Relaxed surfaces of Ba2PdH4 (P1)

Miller indices refer to the conventional cell with roughly a = 8.1 Å, b = 8.2 Å, c = 14.9 Å, alpha = 90.4°, beta = 90.8°, gamma = 90.1°. A slab's termination, or an adsorbate's site, needn't be the most stable one. Unless it was free, the lattice is the bulk crystal's, which may come from another functional.

A (001) slab (16 Ba, 32 H and 8 Pd atoms), relaxed in r2SCAN+rVV10 with the first 20 atoms held:
56
Lattice="8.1407 0 0 -0.0177 8.2108 0 0 0 29.2804" pbc="T T F"
Pd 1.951 2.296 12.301
Pd 6.055 5.632 12.338
H 0.303 2.463 13.055
H 4.375 5.473 13.068
H 5.92 0.155 13.224
H 1.767 7.731 13.232
H 3.033 2.695 13.549
H 7.067 5.194 13.624
Ba 5.743 2.755 13.911
Ba 1.644 5.127 13.887
Ba 1.587 1.049 15.358
Ba 5.623 6.87 15.376
H 4.311 1.119 15.782
H 1.458 3.631 16.059
H 5.505 4.268 16.055
H 7.058 1.309 16.163
H 3.153 6.537 16.412
H 8.013 6.564 16.47
Pd 1.517 6.402 16.86
Pd 5.461 1.493 16.986
Ba 1.848 1.043 8.136
Ba 5.897 6.89 8.143
H 1.867 3.565 8.619
H 5.919 4.373 8.624
H 7.55 1.296 9.001
H 3.487 6.628 9.041
H 0.17 6.652 9.022
H 4.234 1.278 9.053
Pd 5.893 1.433 9.365
Pd 1.825 6.491 9.364
Ba 7.955 3.938 10.272
Ba 3.89 3.99 10.296
H 1.747 1.782 10.666
H 5.824 6.143 10.703
H 5.877 2.019 11.105
H 1.799 5.895 11.1
Ba 7.908 8.115 11.534
Ba 3.831 8.018 11.563
Ba 7.592 3.932 17.742
Ba 3.515 3.942 17.771
H 1.521 1.75 18.164
H 5.569 6.089 18.197
H 5.661 1.989 18.623
H 1.5 5.801 18.611
Ba 3.5 7.986 19.033
Ba 7.601 8.017 18.992
Pd 1.492 2.325 19.911
Pd 5.565 5.489 19.932
H 7.975 2.49 20.235
H 3.152 2.451 20.26
H 3.912 5.324 20.29
H 7.224 5.344 20.256
H 5.582 0.198 20.657
H 1.459 7.606 20.685
Ba 5.567 2.717 21.15
Ba 1.48 5.083 21.163

A (001) slab (16 Ba, 32 H and 8 Pd atoms), relaxed in r2SCAN+rVV10 with the first 20 atoms held:
56
Lattice="8.1407 0 0 -0.0177 8.2108 0 0 0 29.2934" pbc="T T F"
Pd 1.57 2.346 12.311
Pd 5.653 5.684 12.334
H 3.213 2.518 13.082
H 7.271 5.473 13.111
H 5.826 0.216 13.226
H 1.676 7.779 13.252
H 4.528 5.287 13.549
H 0.474 2.715 13.558
Ba 5.91 2.821 13.922
Ba 1.813 5.172 13.905
Ba 1.899 1.098 15.382
Ba 5.924 6.929 15.384
H 4.6 1.194 15.819
H 1.91 3.683 16.085
H 5.942 4.327 16.08
H 7.365 1.313 16.196
H 0.195 6.561 16.433
H 3.475 6.63 16.467
Pd 1.833 6.447 16.872
Pd 5.778 1.548 17.006
Ba 1.7 1.096 8.145
Ba 5.752 6.944 8.152
H 1.678 3.619 8.622
H 5.736 4.424 8.624
H 7.431 1.322 9.04
H 4.115 1.356 9.034
H 0.044 6.682 9.02
H 3.361 6.707 9.069
Pd 5.774 1.488 9.375
Pd 1.701 6.547 9.373
Ba 3.714 3.998 10.294
Ba 7.779 4.038 10.279
H 1.788 1.847 10.674
H 5.847 6.194 10.692
H 5.794 2.078 11.115
H 1.709 5.946 11.112
Ba 7.817 8.077 11.549
Ba 3.738 8.167 11.569
Ba 7.968 3.921 17.75
Ba 3.891 4.045 17.8
H 1.833 1.859 18.195
H 5.922 6.054 18.271
H 5.961 2.038 18.637
H 1.776 5.838 18.609
Ba 3.837 7.932 19.135
Ba 7.941 8.149 19.065
Pd 2.03 2.307 19.845
Pd 6.115 5.593 19.912
H 0.21 2.629 20.253
H 4.281 5.275 20.318
H 5.916 0.289 20.697
H 1.779 7.583 20.721
Ba 5.636 2.81 21.101
Ba 1.538 5.066 21.128
H 2.912 2.68 21.246
H 6.948 5.186 21.334

A (01-1) slab (32 Ba, 64 H and 16 Pd atoms), relaxed in r2SCAN+rVV10 with the first 45 atoms held:
112
Lattice="8.1407 0 0 0.2217 16.9987 0 0 0 30.0567" pbc="T T F"
H 6.328 11.397 12.257
Pd 2.258 15.682 12.4
Ba 2.017 1.9 12.694
H 0.62 16.014 12.71
Ba 4.243 13.067 12.754
H 3.901 15.951 12.754
Ba 0.203 13.084 12.876
H 4.732 2.158 12.966
H 7.475 2.454 13.338
Ba 3.914 5.565 13.38
Ba 7.988 5.581 13.426
Ba 6.35 16.76 13.534
Pd 5.857 3.036 13.894
H 1.866 7.248 13.96
Ba 6.151 9.553 14.214
H 3.441 9.9 14.335
H 0.711 10.445 14.367
H 5.913 6.948 14.522
Pd 2.359 11.187 14.58
H 1.922 3.949 14.677
H 6.364 12.309 14.877
H 2.173 12.865 14.94
H 6.043 4.242 15.117
Pd 6.186 13.985 15.246
H 1.88 1.23 15.298
H 7.773 14.809 15.427
H 5.008 15.197 15.502
Ba 2.307 15.627 15.626
H 6.012 0.944 15.879
Pd 1.925 5.222 16.014
H 0.28 5.488 16.343
H 3.561 5.552 16.346
Ba 2.052 8.443 16.311
Ba 3.92 2.585 16.435
Ba 8.023 2.645 16.418
H 7.475 8.642 16.495
H 4.782 8.997 17.006
Ba 4.305 12.053 17.04
Ba 0.236 12.151 16.97
Ba 6.031 6.303 17.133
Pd 6.463 9.563 17.493
H 2.318 13.776 17.562
Ba 6.318 16.088 17.836
H 0.882 16.459 17.917
H 3.621 16.971 17.971
H 1.914 5.245 8.035
H 7.837 1.287 8.199
H 4.453 1.313 8.292
Pd 6.147 1.309 8.27
Ba 2.065 2.667 8.405
H 5.987 8.059 8.377
H 5.951 4.935 8.703
H 0.314 9.294 8.769
Pd 1.932 9.431 9.061
Ba 2.179 12.313 9.137
Ba 3.991 6.607 9.152
Ba 7.954 6.566 9.172
H 3.593 9.579 9.274
H 4.661 13.139 9.808
H 7.986 13.263 9.843
Ba 6.18 10.182 9.872
Ba 4.443 16.067 9.9
Ba 8.244 16.082 9.887
H 2.066 0.672 10.121
Pd 6.318 13.424 10.138
Ba 6.088 3.041 10.634
H 0.679 3.402 10.668
H 3.37 3.794 10.662
Pd 1.809 4.662 10.905
H 2.268 14.5 10.929
H 6.138 0.366 11.038
H 6.101 5.825 11.282
H 2.005 6.34 11.255
H 6.32 14.652 11.5
Pd 5.862 7.493 11.627
H 2.176 11.72 11.57
H 7.49 8.293 11.762
H 4.768 8.777 11.85
Ba 2.039 9.087 12.1
Pd 1.775 0.705 18.142
H 2.212 10.553 18.234
H 6.311 13.456 18.189
H 5.986 1.817 18.542
H 1.964 2.38 18.476
H 6.264 10.8 18.667
H 2.18 7.797 18.783
H 4.33 4.043 18.857
H 7.563 4.169 18.929
Pd 5.962 3.601 19.05
Ba 1.929 5.157 19.34
H 6.31 7.515 19.581
Pd 2.224 11.791 19.568
H 0.58 12.094 19.901
H 3.881 12.109 19.881
Ba 4.192 9.223 20.004
Ba 2.258 14.967 19.966
Ba 0.313 9.163 20.207
Ba 7.989 1.492 20.596
Ba 3.773 1.647 20.578
H 7.803 15.521 20.551
Ba 6.315 12.727 20.702
Pd 6.142 15.736 20.779
H 1.721 3.121 21.056
H 5.944 3.146 21.063
H 4.534 15.93 21.066
H 1.862 0.081 21.418
Ba 6.059 5.69 21.417
H 0.865 6.649 21.369
H 6.298 10.234 21.39
H 3.368 5.553 21.608
Pd 2.652 7.067 21.718
H 2.311 8.713 21.921

A (011) slab (32 Ba, 64 H and 16 Pd atoms), relaxed in r2SCAN+rVV10 with the first 43 atoms held:
112
Lattice="8.1407 0 0 0.1862 17.0977 0 0 0 29.9559" pbc="T T F"
Ba 1.981 14.94 12.159
Pd 2.12 8.405 12.504
H 6.111 12.628 12.478
Ba 1.755 5.127 12.901
H 0.471 7.827 13.016
Ba 8.137 10.94 12.972
Ba 4.066 10.946 13.092
H 4.479 4.791 13.167
Ba 7.801 1.385 13.525
H 7.227 4.55 13.519
H 3.201 7.508 13.459
Ba 3.698 1.367 13.586
Ba 5.911 7.22 13.687
Pd 5.629 3.92 14.08
H 1.845 16.778 14.119
Ba 6.093 14.501 14.414
H 0.363 13.406 14.602
H 5.79 0.018 14.673
Pd 2.001 12.967 14.716
H 3.644 13.41 14.679
H 1.754 3.065 14.881
H 1.963 11.158 15.075
H 6.014 11.667 15.08
H 5.851 2.713 15.293
Pd 6.224 9.994 15.437
H 1.627 5.77 15.498
Ba 1.813 8.395 15.749
H 7.236 8.658 15.679
H 4.543 9.279 15.653
Pd 1.534 1.853 16.089
H 5.674 6.083 16.052
Ba 2.05 15.66 16.492
H 3.177 1.263 16.615
Ba 3.675 4.378 16.607
Ba 7.749 4.425 16.618
H 4.75 15.325 16.788
H 0.439 0.943 17.018
Ba 3.986 11.863 17.113
H 7.516 15.054 17.075
Ba 8.086 11.976 17.165
Ba 5.875 0.676 17.287
H 1.935 10.234 17.706
Pd 5.929 14.46 17.674
H 6.082 7.49 8.089
Pd 6.443 5.853 8.303
H 7.169 4.346 8.42
Ba 1.712 4.446 8.611
H 1.962 9.061 8.621
H 5.914 15.892 8.635
H 4.695 5.404 8.66
H 1.659 1.888 8.962
H 5.604 1.858 9.009
H 0.234 14.749 8.95
Pd 1.843 14.559 9.24
Ba 3.718 0.22 9.434
H 4.823 11.269 9.433
Ba 2.112 11.534 9.381
Ba 7.635 0.353 9.461
H 3.504 14.341 9.461
Ba 4.072 7.901 9.793
Ba 7.984 8.093 9.98
Ba 6.115 13.73 10.04
H 7.615 11.07 10.183
H 1.911 6.299 10.411
Pd 5.858 10.479 10.51
Ba 5.778 3.933 10.714
Pd 1.677 2.371 10.949
H 0.037 2.796 11.111
H 3.294 2.866 11.106
H 6.029 6.603 11.204
H 1.926 9.648 11.336
H 1.68 0.572 11.47
H 5.813 1.054 11.58
H 6.14 9.366 11.8
H 2.071 12.295 11.881
Pd 5.783 16.471 11.89
H 7.423 15.695 12.019
H 4.716 15.168 12.078
Ba 5.813 7.929 17.898
H 8.199 6.825 18.231
Pd 1.713 6.444 18.333
H 3.34 6.941 18.319
H 6.048 10.569 18.391
H 1.987 13.551 18.487
H 1.692 4.649 18.703
H 5.822 5.149 18.738
H 6.122 13.31 18.966
H 2.034 16.26 18.974
Pd 5.659 3.465 19.079
Ba 1.791 1.855 19.349
H 4.523 2.205 19.295
H 7.208 2.582 19.302
Pd 1.967 12.296 19.831
H 6.055 16.563 19.847
Ba 8.219 14.973 20.045
Ba 1.835 9.04 20.129
H 3.637 12.085 20.101
Ba 3.876 14.954 20.143
H 0.303 12.064 20.151
H 7.402 8.412 20.68
Ba 3.654 5.387 20.827
Ba 7.861 5.416 20.754
Ba 5.997 11.173 20.82
Pd 5.743 8.287 20.917
H 4.126 8.156 21.216
H 1.658 3.749 21.286
Ba 5.898 1.466 21.566
H 1.674 6.896 21.593
H 0.116 0.079 21.696
Pd 1.807 0.105 21.701
H 3.501 0.123 21.756
H 5.784 4.059 21.892

A (100) slab (32 Ba, 64 H and 16 Pd atoms), relaxed in r2SCAN+rVV10 with the first 53 atoms held:
112
Lattice="8.2108 0 0 -0.1023 14.9418 0 0 0 32.0622" pbc="T T F"
H 6.605 12.319 12.37
Ba 4.001 6.205 12.516
Ba 8.107 7.367 12.547
Ba 4.019 13.694 12.806
Ba 7.98 14.849 12.75
H 5.549 1.448 13.323
H 1.194 4.162 13.287
H 5.26 9.386 13.381
H 1.166 11.655 13.474
H 4.34 4.418 14.492
Pd 1.566 5.35 14.454
Pd 5.654 8.156 14.49
Ba 6.942 3.738 14.606
Ba 2.827 2.272 14.697
H 6.153 6.51 14.655
H 2.039 6.991 14.7
H 0.186 9.046 14.662
Pd 1.518 12.826 14.669
Ba 2.79 9.741 14.763
Ba 6.899 11.202 14.805
H 4.297 11.898 14.827
H 6.104 14.004 14.763
H 0.227 1.582 14.859
H 1.992 14.473 14.871
Pd 5.703 0.695 14.994
H 5.263 1.966 16.022
H 1.379 4.505 16.04
H 5.44 8.911 16.118
H 1.28 11.994 16.245
Ba 4.024 6.114 16.59
Ba 8.054 7.266 16.649
Ba 8.071 14.719 16.85
Ba 3.903 13.585 16.876
H 6.632 4.799 17.01
H 6.526 12.218 17.23
H 2.53 1.379 17.385
H 2.679 9.34 17.462
Pd 2.308 8.078 18.539
H 3.695 4.367 18.584
Ba 5.19 2.193 18.743
Ba 1.113 3.664 18.697
Pd 6.466 5.166 18.66
H 1.841 6.429 18.736
H 5.898 6.923 18.68
H 7.741 9.017 18.67
Ba 5.133 9.668 18.81
H 1.774 13.9 18.813
H 7.794 1.536 18.862
Ba 1.059 11.144 18.908
H 3.644 11.847 18.934
Pd 6.408 12.635 18.873
H 5.842 14.39 18.858
Pd 2.359 0.602 19.022
H 1.552 5.278 8.104
H 5.647 8.297 8.139
H 1.445 12.606 8.391
Ba 3.943 6.295 8.593
Ba 8.045 7.274 8.608
H 6.512 4.928 8.805
H 2.405 8.629 8.829
Ba 3.794 13.557 8.81
Ba 8.028 14.581 8.805
H 2.479 1.026 8.922
H 6.374 12.309 9.059
Ba 1.117 3.792 10.404
H 3.71 4.48 10.478
Pd 6.455 5.23 10.476
Pd 2.332 8.312 10.497
H 7.787 9.056 10.514
Ba 5.185 9.708 10.515
Pd 2.396 0.765 10.601
H 7.811 1.549 10.596
H 1.802 6.536 10.573
H 5.907 6.997 10.576
H 5.799 14.495 10.571
Ba 5.214 2.329 10.696
Ba 1.055 11.234 10.713
Pd 6.357 12.722 10.722
H 1.703 13.973 10.737
H 3.67 11.939 10.766
H 6.638 4.78 12.111
H 2.499 8.756 12.145
H 2.62 1.248 12.22
H 2.771 1.878 20.027
H 2.513 8.835 20.169
H 6.734 4.739 20.273
H 6.611 12.09 20.473
Ba 4.003 5.962 20.628
Ba 8.098 7.296 20.753
Ba 7.941 14.764 20.94
Ba 4.047 13.454 21.035
H 1.056 3.731 21.397
H 5.515 1.079 21.508
H 4.533 3.576 21.453
H 5.42 9.425 21.471
H 1.133 11.047 21.565
Pd 1.534 5.149 22.095
Pd 5.641 7.97 22.235
Pd 1.47 12.528 22.216
Ba 2.83 2.014 22.639
H 0.243 1.702 22.7
Ba 6.811 3.638 22.672
H 4.346 11.426 22.745
H 2.021 6.606 22.799
H 0.218 9.038 22.764
Ba 2.809 9.367 22.78
H 6.123 13.858 22.764
H 1.793 14.071 22.844
Ba 6.913 11.15 22.916
H 5.8 6.447 22.959
Pd 5.695 0.509 23.111
H 5.192 1.912 23.931
